Relaxed structures from a DFT study of SiH3(NEt2) adsorbed on Si(100)-(2×1), with one H on each dimer atom

They can include metastable forms and reference structures, such as a clean host or a free molecule. Learned potentials proposed many of the starting structures, and made any amorphous part.

A slab (C4H37NSi57), relaxed in r2SCAN+rVV10 with the first 32 atoms held:
99
Lattice="10.8715 0 0 0 10.8715 0 0 0 31" pbc="T T F"
H 0.806 0.806 5.006
H 6.239 0.804 5
H 1.912 1.912 5.006
H 7.35 1.914 5
H 3.524 3.524 5.006
H 8.957 3.522 5
H 4.63 4.63 5.006
H 10.068 4.632 5
H 0.804 6.239 5
H 6.242 6.242 5.006
H 7.348 7.348 5.006
H 1.914 7.35 5
H 3.522 8.957 5
H 8.959 8.959 5.006
H 4.632 10.068 5
H 10.066 10.066 5.006
Si 0 0 5.928
Si 5.436 0 5.928
Si 2.718 2.718 5.928
Si 8.154 2.718 5.928
Si 0 5.436 5.928
Si 5.436 5.436 5.928
Si 2.718 8.154 5.928
Si 8.154 8.154 5.928
Si 4.077 1.359 7.287
Si 9.513 1.359 7.287
Si 1.359 4.077 7.287
Si 6.795 4.077 7.287
Si 4.077 6.795 7.287
Si 9.513 6.795 7.287
Si 1.359 9.513 7.287
Si 6.795 9.513 7.287
Si 8.131 0.023 8.644
Si 5.458 2.695 8.644
Si 10.849 2.743 8.644
Si 8.179 5.413 8.643
Si 2.695 5.458 8.645
Si 0.024 8.129 8.644
Si 5.413 8.177 8.643
Si 2.741 10.849 8.643
Si 1.361 1.361 9.916
Si 4.076 4.075 9.92
Si 6.798 6.796 9.916
Si 9.511 9.51 9.917
Si 6.795 1.36 10.084
Si 9.516 4.081 10.085
Si 1.357 6.791 10.086
Si 4.076 9.513 10.082
Si 0.001 -0.001 11.226
Si 2.715 2.719 11.239
Si 5.44 5.436 11.229
Si 8.156 8.15 11.238
Si 5.435 0 11.483
Si 8.155 2.721 11.481
Si 0 5.436 11.496
Si 2.717 8.152 11.481
Si 9.589 1.283 12.715
Si 4.002 1.434 12.726
Si 1.434 3.999 12.739
Si 6.722 4.155 12.723
Si 4.155 6.718 12.717
Si 9.438 6.872 12.74
Si 6.869 9.436 12.723
Si 1.281 9.588 12.718
Si 2.213 0.498 13.94
Si 0.508 2.196 13.94
Si 4.936 3.224 13.942
Si 3.236 4.927 13.937
Si 7.642 5.946 13.948
Si 5.939 7.647 13.943
Si 10.359 8.676 13.941
Si 8.656 10.373 13.936
H 0.065 5.467 15.221
H 2.586 0.112 15.335
H 0.119 2.541 15.339
H 5.317 2.849 15.336
H 2.874 5.311 15.328
H 8 5.566 15.348
H 5.554 8.023 15.337
H 10.733 8.334 15.343
H 8.283 10.754 15.331
H 1.879 7.365 16.332
H 2.396 2.828 16.36
Si 10.7 5.333 16.697
H 9.789 4.181 16.902
H 10.012 6.584 17.106
C 2.625 2.934 17.424
C 2.012 7.366 17.418
H 3.58 3.454 17.512
H 3.236 5.62 17.516
N 1.224 5.011 17.644
H 2.86 8.014 17.641
H 2.754 1.933 17.842
C 2.284 5.967 17.94
H 1.121 7.804 17.87
H 0.583 3.078 18.073
C 1.5 3.668 18.146
H 2.429 6.004 19.03
H 1.744 3.739 19.216

A slab (C4H37NSi57), relaxed in r2SCAN+rVV10 with the first 32 atoms held:
99
Lattice="10.8715 0 0 0 10.8715 0 0 0 31" pbc="T T F"
H 0.806 0.806 5.006
H 6.239 0.804 5
H 1.912 1.912 5.006
H 7.35 1.914 5
H 3.524 3.524 5.006
H 8.957 3.522 5
H 4.63 4.63 5.006
H 10.068 4.632 5
H 0.804 6.239 5
H 6.242 6.242 5.006
H 7.348 7.348 5.006
H 1.914 7.35 5
H 3.522 8.957 5
H 8.959 8.959 5.006
H 4.632 10.068 5
H 10.066 10.066 5.006
Si 0 0 5.928
Si 5.436 0 5.928
Si 2.718 2.718 5.928
Si 8.154 2.718 5.928
Si 0 5.436 5.928
Si 5.436 5.436 5.928
Si 2.718 8.154 5.928
Si 8.154 8.154 5.928
Si 4.077 1.359 7.287
Si 9.513 1.359 7.287
Si 1.359 4.077 7.287
Si 6.795 4.077 7.287
Si 4.077 6.795 7.287
Si 9.513 6.795 7.287
Si 1.359 9.513 7.287
Si 6.795 9.513 7.287
Si 8.129 0.024 8.644
Si 5.458 2.694 8.643
Si 10.85 2.741 8.644
Si 8.177 5.414 8.644
Si 2.695 5.458 8.644
Si 0.023 8.131 8.643
Si 5.413 8.178 8.644
Si 2.743 10.848 8.644
Si 1.363 1.359 9.918
Si 4.076 4.074 9.918
Si 6.795 6.796 9.918
Si 9.512 9.512 9.915
Si 6.79 1.357 10.085
Si 9.513 4.078 10.083
Si 1.359 6.796 10.083
Si 4.078 9.514 10.087
Si 2.723 2.713 11.239
Si 5.434 5.435 11.23
Si 8.152 8.157 11.234
Si 0.001 10.87 11.227
Si 5.434 0.001 11.494
Si 8.151 2.718 11.479
Si 0.001 5.437 11.483
Si 2.718 8.154 11.485
Si 9.588 1.284 12.714
Si 4.001 1.433 12.743
Si 1.437 4.002 12.722
Si 6.717 4.153 12.721
Si 4.152 6.717 12.724
Si 9.436 6.872 12.723
Si 6.872 9.44 12.732
Si 1.28 9.589 12.723
Si 2.194 0.513 13.942
Si 0.497 2.217 13.936
Si 4.932 3.229 13.949
Si 3.225 4.928 13.945
Si 7.648 5.94 13.94
Si 5.947 7.641 13.934
Si 10.363 8.662 13.941
Si 8.667 10.369 13.939
H 2.53 0.135 15.345
H 0.116 2.591 15.331
H 5.326 2.874 15.345
H 2.841 5.3 15.339
H 8.022 5.566 15.338
H 5.561 8.011 15.322
H 10.733 8.286 15.339
H 5.389 10.789 15.27
H 8.315 10.763 15.334
H 2.987 8.601 15.831
Si 5.321 0.074 16.763
H 7.481 8.942 16.78
H 3.423 7.263 16.899
C 2.908 8.224 16.854
H 4.257 1.072 17.036
H 1.852 8.043 17.067
H 6.637 0.611 17.183
H 5.532 7.535 17.487
N 4.9 9.539 17.654
C 7.26 8.739 17.832
H 2.915 10.156 17.798
C 3.486 9.225 17.85
C 5.787 8.449 18.041
H 7.849 7.871 18.13
H 7.592 9.597 18.418
H 3.359 8.838 18.87
H 5.608 8.223 19.102

A slab (C4H37NSi57), relaxed in r2SCAN+rVV10 with the first 32 atoms held:
99
Lattice="10.8715 0 0 0 10.8715 0 0 0 31" pbc="T T F"
H 0.806 0.806 5.006
H 6.239 0.804 5
H 1.912 1.912 5.006
H 7.35 1.914 5
H 3.524 3.524 5.006
H 8.957 3.522 5
H 4.63 4.63 5.006
H 10.068 4.632 5
H 0.804 6.239 5
H 6.242 6.242 5.006
H 7.348 7.348 5.006
H 1.914 7.35 5
H 3.522 8.957 5
H 8.959 8.959 5.006
H 4.632 10.068 5
H 10.066 10.066 5.006
Si 0 0 5.928
Si 5.436 0 5.928
Si 2.718 2.718 5.928
Si 8.154 2.718 5.928
Si 0 5.436 5.928
Si 5.436 5.436 5.928
Si 2.718 8.154 5.928
Si 8.154 8.154 5.928
Si 4.077 1.359 7.287
Si 9.513 1.359 7.287
Si 1.359 4.077 7.287
Si 6.795 4.077 7.287
Si 4.077 6.795 7.287
Si 9.513 6.795 7.287
Si 1.359 9.513 7.287
Si 6.795 9.513 7.287
Si 8.132 0.023 8.644
Si 5.458 2.695 8.644
Si 10.849 2.74 8.644
Si 8.178 5.413 8.642
Si 2.695 5.461 8.644
Si 0.024 8.13 8.644
Si 5.411 8.178 8.643
Si 2.74 10.849 8.644
Si 1.358 1.358 9.92
Si 4.076 4.079 9.917
Si 6.794 6.795 9.913
Si 9.515 9.513 9.919
Si 6.795 1.358 10.083
Si 9.515 4.078 10.083
Si 1.361 6.797 10.087
Si 4.073 9.511 10.085
Si 2.715 2.722 11.232
Si 5.437 5.438 11.23
Si 8.15 8.154 11.228
Si 0.006 10.866 11.239
Si 8.156 2.718 11.481
Si 0.002 5.436 11.485
Si 2.717 8.155 11.494
Si 5.433 10.87 11.48
Si 9.59 1.284 12.721
Si 4 1.437 12.717
Si 1.436 4.003 12.731
Si 6.721 4.152 12.719
Si 4.157 6.719 12.726
Si 9.433 6.871 12.718
Si 6.867 9.436 12.721
Si 1.284 9.586 12.745
Si 2.216 0.516 13.945
Si 0.506 2.211 13.945
Si 4.934 3.221 13.936
Si 3.237 4.926 13.938
Si 7.648 5.941 13.938
Si 5.948 7.643 13.943
Si 10.345 8.665 13.938
Si 8.651 10.371 13.937
H 2.624 8.21 15.218
H 2.617 0.173 15.342
H 0.12 2.575 15.34
H 5.31 2.843 15.332
H 2.875 5.306 15.331
H 8.023 5.564 15.334
H 5.586 8.014 15.342
H 10.675 8.276 15.34
H 8.275 10.745 15.333
H 0.296 5.833 15.749
Si 2.516 8.36 16.708
H 0.894 4.55 16.803
C 0.27 5.445 16.771
H 10.115 5.143 16.994
H 1.459 9.369 16.967
H 3.841 8.843 17.178
H 4.09 6.232 17.488
N 2.124 6.933 17.564
H 0.098 7.376 17.705
H 2.896 4.987 17.755
C 0.748 6.498 17.766
C 3.161 6.016 18.027
H 0.639 6.109 18.786
C 3.412 6.111 19.527
H 4.175 5.393 19.837
H 3.751 7.114 19.792
H 2.505 5.9 20.094

A slab (C4H37NSi57), relaxed in r2SCAN+rVV10 with the first 32 atoms held:
99
Lattice="10.8715 0 0 0 10.8715 0 0 0 31" pbc="T T F"
H 0.806 0.806 5.006
H 6.239 0.804 5
H 1.912 1.912 5.006
H 7.35 1.914 5
H 3.524 3.524 5.006
H 8.957 3.522 5
H 4.63 4.63 5.006
H 10.068 4.632 5
H 0.804 6.239 5
H 6.242 6.242 5.006
H 7.348 7.348 5.006
H 1.914 7.35 5
H 3.522 8.957 5
H 8.959 8.959 5.006
H 4.632 10.068 5
H 10.066 10.066 5.006
Si 0 0 5.928
Si 5.436 0 5.928
Si 2.718 2.718 5.928
Si 8.154 2.718 5.928
Si 0 5.436 5.928
Si 5.436 5.436 5.928
Si 2.718 8.154 5.928
Si 8.154 8.154 5.928
Si 4.077 1.359 7.287
Si 9.513 1.359 7.287
Si 1.359 4.077 7.287
Si 6.795 4.077 7.287
Si 4.077 6.795 7.287
Si 9.513 6.795 7.287
Si 1.359 9.513 7.287
Si 6.795 9.513 7.287
Si 8.131 0.022 8.643
Si 5.458 2.694 8.644
Si 10.849 2.743 8.643
Si 8.178 5.413 8.644
Si 2.694 5.459 8.643
Si 0.024 8.129 8.644
Si 5.414 8.177 8.644
Si 2.742 10.849 8.643
Si 1.361 1.362 9.916
Si 4.074 4.076 9.917
Si 6.798 6.796 9.918
Si 9.512 9.51 9.918
Si 6.795 1.357 10.083
Si 9.518 4.082 10.085
Si 1.358 6.793 10.087
Si 4.077 9.512 10.083
Si 0.001 0.001 11.226
Si 2.715 2.721 11.239
Si 5.435 5.436 11.226
Si 8.158 8.151 11.24
Si 8.157 2.72 11.476
Si 0.003 5.437 11.496
Si 2.719 8.152 11.484
Si 5.436 10.869 11.485
Si 9.591 1.286 12.714
Si 4.001 1.433 12.724
Si 1.436 4.001 12.741
Si 6.721 4.153 12.712
Si 4.157 6.717 12.723
Si 9.44 6.872 12.741
Si 6.87 9.434 12.728
Si 1.284 9.592 12.719
Si 2.211 0.505 13.943
Si 0.504 2.204 13.945
Si 4.941 3.221 13.937
Si 3.241 4.923 13.942
Si 7.645 5.934 13.942
Si 5.945 7.641 13.947
Si 10.361 8.679 13.939
Si 8.658 10.377 13.936
H 0.144 5.552 15.162
H 2.586 0.123 15.338
H 0.11 2.558 15.341
H 5.323 2.847 15.332
H 2.904 5.301 15.346
H 8.015 5.533 15.329
H 5.56 8.017 15.341
H 10.745 8.344 15.341
H 8.287 10.76 15.332
H 8.443 8.009 16.319
Si 0.399 5.687 16.635
H 1.336 6.819 16.838
H 1.027 4.404 17.053
H 9.225 4.013 17.232
C 8.249 7.864 17.384
H 7.373 7.22 17.478
N 9.871 5.964 17.576
H 7.958 5.101 17.737
H 7.996 8.834 17.819
C 9.008 4.84 17.918
H 10.316 7.952 17.964
C 9.469 7.27 18.078
H 9.275 7.206 19.157
C 9.184 4.36 19.355
H 10.213 4.04 19.525
H 8.52 3.519 19.564
H 8.953 5.152 20.069
